Relaxed structures from a DFT study of the aqueous cleavage of the Si-C bond of SiF3-CH3 (a cluster model of a low-k organosilicate) by acid hydrolysis with H3O⁺; 2 further explicit waters

They can include metastable forms and fragments. Learned potentials proposed many of the starting structures.

The reactants' complex (1 C, 3 F, 10 H, 3 O and 1 Si atoms, charge +1, singlet), relaxed in B3LYP-D4 in a continuum of water:
18
pbc="F F F"
F -2.433 -1.271 2.276
Si -1.337 -0.835 1.201
F -0.468 0.299 1.928
F -2.156 -0.058 0.063
C -0.342 -2.208 0.56
O 2.223 0.827 0.817
O 1.264 0.715 -1.513
O -0.892 2.02 -1.568
H -0.993 -2.949 0.069
H 0.388 -1.832 -0.174
H 0.201 -2.698 1.384
H 1.089 -0.22 -1.723
H -1.605 1.487 -1.175
H 1.499 0.862 1.466
H 0.358 1.235 -1.552
H 1.655 0.765 -0.545
H -1.188 2.224 -2.471
H 2.738 1.639 0.959

The products' complex (1 C, 3 F, 10 H, 3 O and 1 Si atoms, charge +1, singlet), relaxed in B3LYP-D4 in a continuum of water:
18
pbc="F F F"
F 2.297 1.849 0.209
Si 0.799 2.246 -0.129
F 0.443 1.512 -1.5
F 0.817 3.803 -0.426
C 1.464 -1.54 0.222
O -1.609 -0.377 1.028
O -0.23 1.929 1.033
O -1.596 -0.68 -1.45
H 0.793 -2.409 0.285
H 1.279 -1.008 -0.721
H 2.51 -1.877 0.253
H -0.928 -0.051 -1.793
H 1.271 -0.869 1.071
H -2.507 -0.33 1.403
H -1.153 -1.096 1.502
H -0.738 1.076 1.102
H -1.612 -0.599 -0.391
H -1.3 -1.579 -1.696

An intermediate (1 C, 3 F, 10 H, 3 O and 1 Si atoms, charge +1, singlet), relaxed in B3LYP-D4 in a continuum of water:
18
pbc="F F F"
F 1.41 1.073 -0.42
Si 0.994 1.056 1.166
F 2.196 0.518 2.104
F 1.354 2.65 1.395
C -0.782 1.017 1.645
O -1.068 -1.692 -1.12
O 0.776 -1.029 0.858
O 0.147 -0.025 -2.524
H -1.175 2.035 1.773
H -0.893 0.472 2.596
H -1.382 0.49 0.888
H -1.995 -1.475 -0.919
H -0.431 -0.734 -1.993
H -1.074 -2.596 -1.479
H 1.593 -1.515 0.656
H 0.107 -1.328 0.198
H 0.669 0.476 -1.849
H -0.448 0.606 -2.974
